Relaxed structures from a DFT study of the reaction Be (adatom) + In (top layer) → Be (top layer) + In (adatom) (incorporation of an adatom) on clean InN(11-20)

They can include metastable forms and reference structures, such as a clean host or a free molecule. Learned potentials proposed many of the starting structures, and made any amorphous part.

A slab (BeH16In40N40), relaxed in r2SCAN+rVV10 with the first 32 atoms held:
97
Lattice="12.2549 0 0 0 11.4112 0 0 0 22.5" pbc="T T F"
H 4.277 2.294 6
H 10.405 2.294 6
H 1.85 5.147 6
H 7.978 5.147 6
H 4.277 8 6
H 10.405 8 6
H 1.85 10.852 6
H 7.978 10.852 6
H 1.5 2.487 6.607
H 7.627 2.487 6.607
H 4.628 5.34 6.607
H 10.755 5.34 6.607
H 1.5 8.193 6.607
H 7.627 8.193 6.607
H 4.628 11.046 6.607
H 10.755 11.046 6.607
In 1.021 0 7.436
In 7.149 0 7.436
N 1.021 2.165 7.436
N 7.149 2.165 7.436
In 5.106 2.853 7.436
In 11.234 2.853 7.436
N 5.106 5.018 7.436
N 11.234 5.018 7.436
In 1.021 5.706 7.436
In 7.149 5.706 7.436
N 1.021 7.87 7.436
N 7.149 7.87 7.436
In 5.106 8.558 7.436
In 11.234 8.558 7.436
N 5.106 10.723 7.436
N 11.234 10.723 7.436
In 4.047 0.04 9.184
In 10.192 0.044 9.198
N 4.11 2.195 9.237
N 10.248 2.205 9.239
In 2.066 2.892 9.203
In 8.2 2.894 9.202
N 1.995 5.054 9.238
N 8.142 5.053 9.234
In 4.04 5.744 9.173
In 10.184 5.736 9.209
N 4.099 7.91 9.214
N 10.248 7.902 9.226
In 2.063 8.597 9.196
In 8.21 8.594 9.178
N 2.003 10.764 9.249
N 8.152 10.761 9.227
N 5.083 5.045 10.895
N 7.179 7.91 10.918
In 5.146 8.598 10.938
In 0.985 0.058 10.999
In 7.157 0.05 10.975
N 1.049 2.222 10.99
N 7.193 2.213 10.991
In 5.137 2.891 10.982
In 11.244 2.907 10.998
N 11.177 5.073 11.012
In 0.981 5.741 10.992
In 7.129 5.736 11.003
N 1.038 7.916 10.963
In 11.249 8.603 10.974
N 5.103 10.772 10.955
N 11.194 10.777 10.989
In 4.078 0.04 12.713
In 4.106 5.751 12.711
N 4.061 7.919 12.681
In 10.156 0.038 12.805
N 4.149 2.201 12.828
N 10.2 2.203 12.783
In 2.099 2.888 12.802
In 8.182 2.953 12.827
N 2.07 5.052 12.759
In 10.098 5.746 12.845
N 10.251 7.902 12.756
In 8.2 8.519 12.763
In 2.057 8.61 12.759
N 8.128 10.695 12.778
N 2.042 10.782 12.798
N 8.048 5.106 12.862
Be 6.951 5.89 13.936
In 6.929 0.136 14.301
In 11.421 3.051 14.327
In 5.414 3.234 14.298
N 5.437 5.271 14.266
In 0.859 5.898 14.305
N 7.204 7.478 14.283
In 5.392 8.374 14.263
In 11.429 8.724 14.329
In 0.804 0.183 14.394
N 7.163 2.14 14.549
N 11.22 5.086 14.542
N 5.063 10.524 14.538
N 1.066 2.226 14.553
N 1.101 7.944 14.558
N 11.168 10.759 14.553
In 3.42 10.801 15.893

A slab (BeH16In40N40), relaxed in r2SCAN+rVV10 with the first 32 atoms held:
97
Lattice="12.2549 0 0 0 11.4112 0 0 0 22.5" pbc="T T F"
H 4.277 2.294 6
H 10.405 2.294 6
H 1.85 5.147 6
H 7.978 5.147 6
H 4.277 8 6
H 10.405 8 6
H 1.85 10.852 6
H 7.978 10.852 6
H 1.5 2.487 6.607
H 7.627 2.487 6.607
H 4.628 5.34 6.607
H 10.755 5.34 6.607
H 1.5 8.193 6.607
H 7.627 8.193 6.607
H 4.628 11.046 6.607
H 10.755 11.046 6.607
In 1.021 0 7.436
In 7.149 0 7.436
N 1.021 2.165 7.436
N 7.149 2.165 7.436
In 5.106 2.853 7.436
In 11.234 2.853 7.436
N 5.106 5.018 7.436
N 11.234 5.018 7.436
In 1.021 5.706 7.436
In 7.149 5.706 7.436
N 1.021 7.87 7.436
N 7.149 7.87 7.436
In 5.106 8.558 7.436
In 11.234 8.558 7.436
N 5.106 10.723 7.436
N 11.234 10.723 7.436
In 4.064 0.036 9.204
In 10.185 0.045 9.198
N 4.116 2.195 9.237
N 10.248 2.206 9.237
In 2.079 2.89 9.193
In 8.195 2.889 9.204
N 8.14 5.05 9.235
N 2.006 5.052 9.227
In 4.054 5.746 9.182
In 10.178 5.733 9.206
N 4.111 7.912 9.231
N 10.244 7.9 9.224
In 2.077 8.599 9.182
In 8.203 8.6 9.178
N 2.013 10.761 9.238
N 8.148 10.765 9.232
N 5.083 5.04 10.907
N 7.187 7.912 10.921
In 7.148 0.036 10.998
In 1.002 0.068 10.976
N 1.056 2.231 10.983
N 7.192 2.203 10.985
In 5.137 2.879 10.994
In 11.25 2.905 10.989
N 11.179 5.073 11.013
In 0.982 5.733 10.964
In 7.125 5.74 11.002
N 1.027 7.907 10.951
In 5.153 8.61 10.971
In 11.243 8.615 10.959
N 5.088 10.779 10.979
N 11.209 10.783 10.985
N 2.095 5.063 12.73
In 4.149 5.762 12.741
N 4.077 7.918 12.731
In 2.092 8.625 12.669
In 4.108 0.015 12.833
In 10.16 0.04 12.8
N 4.153 2.196 12.83
N 10.203 2.203 12.771
In 2.126 2.891 12.784
In 8.173 2.942 12.817
In 10.072 5.738 12.831
N 10.27 7.892 12.757
In 8.194 8.526 12.774
N 8.16 10.699 12.785
N 2.044 10.774 12.772
N 8.037 5.098 12.857
Be 6.931 5.881 13.945
In 0.837 5.799 14.24
In 6.921 0.135 14.336
In 0.837 0.234 14.303
In 11.39 3.044 14.323
In 5.429 3.189 14.32
N 5.435 5.229 14.303
N 7.173 7.464 14.253
In 5.437 8.515 14.328
In 11.411 8.738 14.303
N 1.057 2.264 14.537
N 5.093 10.57 14.537
N 7.212 2.145 14.552
N 11.19 5.094 14.553
N 1.113 7.894 14.551
N 11.227 10.765 14.551
In 2.68 8.336 15.997
